Relaxed structures: Fm-3m CaSe(100) on R-3c GaBO3(10-11)

5 cells of CaSe(100) on 4 of GaBO3(10-11), with [031] along [1-210]; the film is strained by +4.6% and −2.3% in the plane and −0.2% along its normal. The learned potential PET-MAD placed the film on the substrate, for up to three pairs of terminations. DFT then relaxed up to 6 Å on each side of the interface, with the rest of the substrate held and the rest of the film rigid, and the same atoms of each slab alone.

The strained slab of Fm-3m CaSe(100) alone (35 Ca and 35 Se atoms), relaxed in r2SCAN+rVV10:
70
Lattice="9.1434 0 0 0 9.7914 0 0 0 32" pbc="T T F"
Se 4.867 0.214 7.12
Se 8.525 2.171 7.12
Se 3.04 4.133 7.121
Se 6.696 6.087 7.122
Se 1.209 8.045 7.12
Ca 2.124 1.189 7.237
Ca 5.783 3.149 7.237
Ca 0.294 5.104 7.234
Ca 3.953 7.06 7.239
Ca 7.609 9.022 7.236
Ca 4.866 0.213 10.074
Se 2.124 1.192 10.117
Ca 8.524 2.17 10.076
Se 5.78 3.15 10.118
Ca 3.038 4.129 10.076
Se 0.293 5.108 10.117
Ca 6.696 6.086 10.076
Se 3.95 7.067 10.119
Ca 1.208 8.046 10.075
Se 7.606 9.025 10.117
Se 4.866 0.216 13.046
Ca 2.123 1.195 13.046
Se 8.523 2.174 13.046
Ca 5.78 3.153 13.046
Se 3.037 4.132 13.046
Ca 0.294 5.111 13.046
Se 6.694 6.09 13.046
Ca 3.951 7.069 13.046
Se 1.208 8.049 13.046
Ca 7.609 9.028 13.046
Ca 4.866 0.216 16.001
Se 2.123 1.195 16.001
Ca 8.523 2.174 16.001
Se 5.78 3.153 16.001
Ca 3.037 4.132 16.001
Se 0.294 5.111 16.001
Ca 6.694 6.09 16.001
Se 3.951 7.069 16.001
Ca 1.208 8.049 16.001
Se 7.609 9.028 16.001
Se 4.866 0.216 18.955
Ca 2.123 1.195 18.955
Se 8.523 2.174 18.955
Ca 5.78 3.153 18.955
Se 3.037 4.132 18.955
Ca 0.294 5.111 18.955
Se 6.694 6.09 18.955
Ca 3.951 7.069 18.955
Se 1.208 8.049 18.955
Ca 7.609 9.028 18.955
Ca 4.869 0.217 21.925
Se 2.122 1.192 21.882
Ca 8.526 2.176 21.925
Se 5.78 3.15 21.882
Ca 3.04 4.134 21.925
Se 0.294 5.109 21.882
Ca 6.697 6.092 21.925
Se 3.951 7.067 21.882
Ca 1.211 8.051 21.925
Se 7.609 9.025 21.882
Ca 2.126 1.193 24.765
Ca 5.783 3.151 24.765
Ca 0.297 5.11 24.765
Ca 3.954 7.068 24.765
Ca 7.612 9.026 24.765
Se 4.869 0.214 24.88
Se 8.526 2.172 24.88
Se 3.04 4.13 24.88
Se 6.697 6.089 24.88
Se 1.211 8.047 24.88
